Relaxed structures from a DFT study of interstitial O in amorphous InGaZnO4 of low density (5.53 g/cm³)

They can include metastable forms and reference structures, such as a clean host or a free molecule. Learned potentials proposed many of the starting structures, and made any amorphous part.

A periodic cell (Ga24In24O97Zn24, charge -2), relaxed in r2SCAN:
169
Lattice="13.1141 0 0 0 13.1141 0 0 0 13.1141" pbc="T T T"
O 5.534 3.248 0.087
Ga 7.407 3.571 0.065
Zn 6.372 7.373 0.113
O 11.895 0.619 0.41
In 9.529 6.32 0.55
Zn 0.404 10.254 0.56
O 11.637 10.654 0.569
O 7.684 1.811 0.68
O 1.847 2.406 0.688
O 11.404 5.546 0.652
Zn 1.795 4.365 0.786
O 3.8 8.077 0.822
O 6.357 9.278 0.806
O 6.025 12.365 0.853
Ga 4.596 9.801 1.033
In 7.558 10.995 1.013
O 3.749 4.879 1.06
O 8.163 4.763 1.237
O 2.158 12.454 1.266
Ga 4.241 6.529 1.683
Ga 2.514 1.079 1.769
In 10.758 9.141 1.792
O 9.682 0.466 1.878
O 6.075 6.542 1.893
O 4.385 1.27 1.971
O 9.206 10.452 2.067
Ga 11.513 0.728 2.209
Zn 4.581 3.327 2.179
O 12.398 7.719 2.248
O 9.33 7.551 2.291
O 1.214 9.826 2.282
Ga 8.273 1.536 2.419
Zn 12.313 5.734 2.373
O 4.144 10.823 2.523
O 0.833 4.631 2.629
Ga 2.332 11.236 2.658
O 11.697 2.462 2.857
In 5.365 12.652 2.868
Ga 7.574 4.548 3.027
In 7.322 7.73 3.128
O 6.884 11.209 3.202
O 1.627 1.354 3.323
Zn 0.44 2.824 3.349
O 8.838 3.079 3.299
O 3.237 6.632 3.268
O 6.027 3.723 3.405
Ga 0.095 8.896 3.433
O 7.03 0.791 3.536
O 12.282 12.821 3.477
Ga 2.25 5.125 3.716
O 11.658 9.897 3.746
O 3.348 3.706 3.785
O 5.45 8.438 3.828
Ga 10.543 3.422 3.89
Zn 9.889 6.619 3.912
Zn 8.732 10.896 3.867
O 11.202 5.159 3.956
O 8.041 5.945 4.084
O 1.961 11.65 4.387
Ga 4.368 7.234 4.604
O 8.01 9.139 4.612
Ga 11.517 11.54 4.559
In 6.03 10.167 4.777
In 0.865 0.26 4.928
O 0.404 8.159 5.078
O 9.799 11.823 5.149
Ga 6.676 1.02 5.313
In 4.834 3.723 5.267
O 4.911 11.897 5.266
O 4.916 1.613 5.433
O 0.205 2.252 5.389
O 1.618 5.52 5.392
O 5.163 5.858 5.497
O 10.464 3.29 5.749
O 10.365 7.278 5.656
O 3.306 8.16 5.768
Zn 3.063 11.651 5.923
Ga 1.709 7.266 6.008
O 12.592 12.117 5.976
O 7.233 2.578 6.152
Zn 8.907 8.487 6.183
Zn 1.229 3.777 6.285
In 11.066 5.342 6.424
Zn 12.037 8.118 6.378
O 7.277 12.778 6.454
Zn 3.523 1.311 6.748
O 2.066 0.104 6.833
O 5.934 9.745 6.835
O 2.9 3.16 6.889
In 11.95 2.166 6.952
In 8.886 2.939 7.24
In 9.166 12.222 7.171
O 12.674 4.185 7.272
Zn 4.23 8.897 7.297
In 5.906 6.061 7.414
O 7.697 7.354 7.41
O 11.858 9.616 7.426
O 5.245 4.051 7.541
O 8.892 9.98 7.543
In 5.619 11.898 7.511
O 10.08 1.294 7.611
O 3.545 10.705 7.598
Ga 12.523 11.283 7.591
Zn 6.028 2.248 7.745
O 9.436 4.868 7.715
O 11.831 6.725 7.846
O 1.396 7.281 7.771
O 4.959 0.699 8.166
O 10.901 11.837 8.363
Zn 0.29 5.699 8.469
O 4.617 7.366 8.506
In 7.141 9.28 8.497
O 12.583 1.145 8.625
Ga 8.647 6.231 8.608
Zn 10.441 9.894 8.821
O 0.743 11.474 8.841
In 3.458 3.768 8.857
O 7.53 2.63 9.024
In 1.383 0.474 9.107
Zn 2.623 7.533 9.139
Ga 2.531 10.878 9.108
O 7.003 5.593 9.229
O 6.394 11.077 9.288
O 8.592 12.862 9.306
O 1.823 4.934 9.363
In 10.783 0.431 9.588
O 2.855 1.924 9.674
Zn 11.632 7.468 9.653
O 9.635 7.127 9.835
O 2.23 9.341 10.039
Zn 4.488 0.572 10.143
Ga 6.781 4.014 10.146
O 3.006 12.333 10.061
Ga 7.932 1.241 10.249
O 6.804 8.245 10.245
Zn 5.379 6.92 10.348
O 11.762 9.362 10.278
O 4.972 3.938 10.408
O 9.068 9.808 10.517
Zn 7.85 11.478 10.537
O 12.978 6.406 10.621
Zn 0.423 9.929 10.732
O 3.035 6.897 10.907
O 6.328 0.845 11.032
Ga 8.495 8.076 10.97
O 0.638 0.954 11.143
O 9.578 1.453 11.104
Ga 1.634 5.604 11.129
O 11.258 12.322 11.314
O 7.929 3.861 11.503
In 2.253 2.083 11.761
O 2.719 4.112 11.792
In 10.642 10.241 11.909
O 5.412 6.131 12.075
O 0.869 11.418 12.097
O 3.771 0.671 12.156
In 2.73 8.522 12.151
Ga 12.843 12.869 12.181
Ga 4.488 4.542 12.264
Zn 2.819 12.035 12.296
O 0.687 8.737 12.437
O 8.656 11.684 12.406
O 8.132 7.223 12.503
O 3.674 10.335 12.633
In 12.539 7.033 12.693
In 9.842 0.284 12.824
O 10.698 8.175 12.842
O 1.153 5.885 12.932
In 5.641 1.06 13.062

A periodic cell (Ga24In24O97Zn24, charge -2), relaxed in HSE06:
169
Lattice="13.1141 0 0 0 13.1141 0 0 0 13.1141" pbc="T T T"
O 5.524 3.261 0.07
Ga 7.397 3.583 0.061
Zn 6.385 7.402 0.101
O 11.892 0.604 0.403
In 9.52 6.337 0.564
Zn 0.394 10.244 0.572
O 11.625 10.638 0.566
O 7.648 1.84 0.698
O 1.864 2.394 0.694
O 11.383 5.56 0.655
O 6.335 9.327 0.722
Zn 1.807 4.355 0.79
O 3.787 8.089 0.827
O 6.072 12.395 0.837
Ga 4.585 9.811 1.008
In 7.565 10.991 0.991
O 3.759 4.897 1.065
O 8.158 4.774 1.23
O 2.152 12.455 1.276
Ga 4.25 6.546 1.681
O 9.676 0.485 1.843
Ga 2.517 1.071 1.783
In 10.751 9.139 1.795
O 6.081 6.599 1.885
O 4.388 1.261 1.972
O 9.194 10.443 2.055
Ga 11.501 0.734 2.198
Zn 4.592 3.328 2.172
O 9.317 7.557 2.3
O 12.373 7.723 2.281
O 1.206 9.831 2.301
Ga 8.268 1.535 2.41
Zn 12.323 5.728 2.366
O 4.148 10.847 2.493
O 0.852 4.625 2.639
Ga 2.334 11.237 2.66
In 5.393 12.653 2.817
O 11.691 2.461 2.857
Ga 7.607 4.532 3.02
In 7.324 7.702 3.174
O 6.871 11.202 3.202
O 1.632 1.359 3.335
Zn 0.43 2.816 3.347
O 8.853 3.07 3.289
O 3.259 6.624 3.271
O 6.049 3.732 3.389
Ga 0.083 8.901 3.447
O 7.035 0.784 3.539
O 12.262 12.84 3.476
Ga 2.272 5.119 3.714
O 11.653 9.913 3.741
O 3.383 3.716 3.8
Ga 10.549 3.423 3.898
O 11.204 5.153 3.941
Zn 9.909 6.617 3.912
O 5.462 8.439 3.855
Zn 8.727 10.883 3.858
O 8.059 5.927 4.08
O 1.977 11.668 4.382
Ga 4.373 7.233 4.61
O 8.005 9.135 4.617
Ga 11.512 11.554 4.552
In 6.03 10.173 4.782
In 0.867 0.261 4.929
O 0.406 8.165 5.09
O 9.795 11.814 5.149
In 4.889 3.734 5.243
Ga 6.687 1.011 5.315
O 4.925 11.882 5.319
O 0.192 2.24 5.401
O 1.626 5.516 5.379
O 4.943 1.641 5.466
O 5.191 5.864 5.492
O 10.367 7.265 5.668
O 10.466 3.306 5.755
O 3.307 8.135 5.778
Zn 3.062 11.659 5.935
Ga 1.706 7.253 6.009
O 12.599 12.108 5.959
O 7.262 2.566 6.149
Zn 8.897 8.471 6.187
Zn 1.222 3.779 6.276
In 11.051 5.343 6.449
Zn 12.038 8.12 6.396
O 7.29 12.779 6.463
O 2.07 0.11 6.817
Zn 3.521 1.329 6.756
O 5.938 9.732 6.833
O 2.856 3.147 6.948
In 11.956 2.181 6.97
In 8.893 2.94 7.244
In 9.166 12.207 7.165
O 12.662 4.19 7.269
Zn 4.231 8.898 7.294
In 5.882 6.055 7.419
O 7.679 7.339 7.409
O 11.873 9.625 7.438
O 5.227 4.052 7.518
In 5.623 11.897 7.504
O 10.097 1.322 7.623
O 8.897 9.972 7.551
O 3.539 10.694 7.611
Ga 12.526 11.293 7.579
Zn 6.025 2.251 7.722
O 9.422 4.864 7.725
O 11.833 6.72 7.847
O 1.411 7.24 7.771
O 4.966 0.69 8.162
O 10.9 11.853 8.341
Zn 0.287 5.683 8.479
O 4.61 7.359 8.511
In 7.143 9.283 8.481
O 12.586 1.155 8.638
Ga 8.624 6.226 8.608
Zn 10.455 9.909 8.824
O 0.747 11.501 8.818
In 3.437 3.76 8.872
O 7.522 2.63 9.017
In 1.38 0.482 9.122
Ga 2.515 10.88 9.105
O 6.985 5.586 9.225
Zn 2.614 7.529 9.156
O 6.414 11.077 9.264
O 8.604 12.871 9.3
O 1.805 4.908 9.394
In 10.783 0.434 9.578
O 2.855 1.916 9.691
Zn 11.617 7.45 9.659
O 9.621 7.125 9.82
O 2.213 9.345 10.035
Zn 4.486 0.565 10.134
Ga 6.767 4.002 10.136
O 2.994 12.329 10.062
Ga 7.938 1.247 10.242
O 6.83 8.25 10.22
Zn 5.422 6.913 10.331
O 11.76 9.354 10.286
O 4.958 3.964 10.392
O 9.085 9.81 10.535
Zn 7.868 11.477 10.524
O 12.95 6.391 10.633
Zn 0.422 9.904 10.754
O 2.983 6.895 10.93
O 6.337 0.856 11.026
Ga 8.508 8.081 10.963
O 9.584 1.443 11.099
Ga 1.612 5.587 11.144
O 0.66 0.95 11.159
O 11.264 12.323 11.3
O 7.906 3.849 11.495
In 2.269 2.076 11.775
O 2.72 4.104 11.81
In 10.654 10.233 11.91
O 5.391 6.159 12.073
O 0.853 11.409 12.105
O 3.782 0.666 12.157
In 2.715 8.514 12.161
Ga 12.844 12.867 12.172
Ga 4.483 4.561 12.26
Zn 2.808 12.033 12.282
O 8.667 11.692 12.404
O 8.143 7.222 12.49
O 0.68 8.716 12.458
O 3.645 10.325 12.62
In 12.52 7.017 12.682
In 9.863 0.27 12.803
O 1.106 5.845 12.933
O 10.7 8.174 12.852
In 5.648 1.074 13.042
